Relaxed crystal structures

YbMgGe (Pnma), relaxed in r2SCAN:
{"group": "Pnma", "cell": {"a": 7.299, "b": 4.358, "c": 8.41}, "sites": [["Yb", "4c", 0.0239, 0.25, 0.1799], ["Mg", "4c", 0.1435, 0.25, 0.5615], ["Ge", "4c", 0.2619, 0.25, 0.8827]]}

MgRhGe (Pnma), relaxed in r2SCAN:
{"group": "Pnma", "cell": {"a": 6.63, "b": 4.09, "c": 7.184}, "sites": [["Mg", "4c", 0.011, 0.25, 0.1745], ["Rh", "4c", 0.1555, 0.25, 0.5465], ["Ge", "4c", 0.289, 0.25, 0.8695]]}

MgZrGe (Pnma), relaxed in r2SCAN:
{"group": "Pnma", "cell": {"a": 6.9, "b": 3.934, "c": 8.378}, "sites": [["Zr", "4c", 0.0324, 0.25, 0.1636], ["Mg", "4c", 0.1449, 0.25, 0.5599], ["Ge", "4c", 0.2594, 0.25, 0.86]]}

ScMgGe (Pnma), relaxed in r2SCAN:
{"group": "Pnma", "cell": {"a": 6.857, "b": 4.082, "c": 8.368}, "sites": [["Sc", "4c", 0.0348, 0.25, 0.1707], ["Mg", "4c", 0.1434, 0.25, 0.5599], ["Ge", "4c", 0.251, 0.25, 0.87]]}

ThMgGe (Pnma), relaxed in r2SCAN:
{"group": "Pnma", "cell": {"a": 7.457, "b": 4.25, "c": 8.996}, "sites": [["Th", "4c", 0.0269, 0.25, 0.1704], ["Mg", "4c", 0.1454, 0.25, 0.5581], ["Ge", "4c", 0.272, 0.25, 0.8709]]}

Mg2Ge (Pnma), relaxed in r2SCAN:
{"group": "Pnma", "cell": {"a": 7.051, "b": 4.221, "c": 8.041}, "sites": [["Mg", "4c", 0.0313, 0.25, 0.1659], ["Mg", "4c", 0.1397, 0.25, 0.5616], ["Ge", "4c", 0.2526, 0.25, 0.876]]}
